Relaxed structures: PdSe2

In PdSe2 at 4 GPa, every Se atom was replaced by S or Te. Each began in the structure of PdSe2, and the atoms and the lattice relaxed at 4 GPa within its symmetry.

PdSe2 (Pa-3), at 4 GPa, relaxed in WC (GPAW):
{"group": "Pa-3", "cell": {"a": 6.086}, "sites": [["Pd", "4a", 0, 0, 0], ["Se", "8c", 0.1176, 0.6176, 0.8824]]}

PdSe2 (Pa-3), at 4 GPa, relaxed in rMS-RPBEl (VASP):
{"group": "Pa-3", "cell": {"a": 6.131}, "sites": [["Pd", "4a", 0, 0, 0], ["Se", "8c", 0.1142, 0.6142, 0.8858]]}

PdS2 (Pa-3), at 4 GPa, relaxed in r2SCAN (VASP):
{"group": "Pa-3", "cell": {"a": 5.855}, "sites": [["Pd", "4a", 0, 0, 0], ["S", "8c", 0.0994, 0.5994, 0.9006]]}

PdS2 (Pa-3), at 4 GPa, relaxed in PBEsol (VASP):
{"group": "Pa-3", "cell": {"a": 5.787}, "sites": [["Pd", "4a", 0, 0, 0], ["S", "8c", 0.1016, 0.6016, 0.8984]]}

PdS2 (Pa-3), at 4 GPa, relaxed in rMS-RPBEl (VASP):
{"group": "Pa-3", "cell": {"a": 5.859}, "sites": [["Pd", "4a", 0, 0, 0], ["S", "8c", 0.1, 0.6, 0.9]]}

PdTe2 (Pa-3), at 4 GPa, relaxed in r2SCAN (VASP):
{"group": "Pa-3", "cell": {"a": 6.568}, "sites": [["Pd", "4a", 0, 0, 0], ["Te", "8c", 0.1291, 0.6291, 0.8709]]}

PdTe2 (Pa-3), at 4 GPa, relaxed in PBEsol (VASP):
{"group": "Pa-3", "cell": {"a": 6.486}, "sites": [["Pd", "4a", 0, 0, 0], ["Te", "8c", 0.1327, 0.6327, 0.8673]]}

PdTe2 (Pa-3), at 4 GPa, relaxed in WC (GPAW):
{"group": "Pa-3", "cell": {"a": 6.487}, "sites": [["Pd", "4a", 0, 0, 0], ["Te", "8c", 0.1323, 0.6323, 0.8677]]}

PdTe2 (Pa-3), at 4 GPa, relaxed in rMS-RPBEl (VASP):
{"group": "Pa-3", "cell": {"a": 6.505}, "sites": [["Pd", "4a", 0, 0, 0], ["Te", "8c", 0.1331, 0.6331, 0.8669]]}
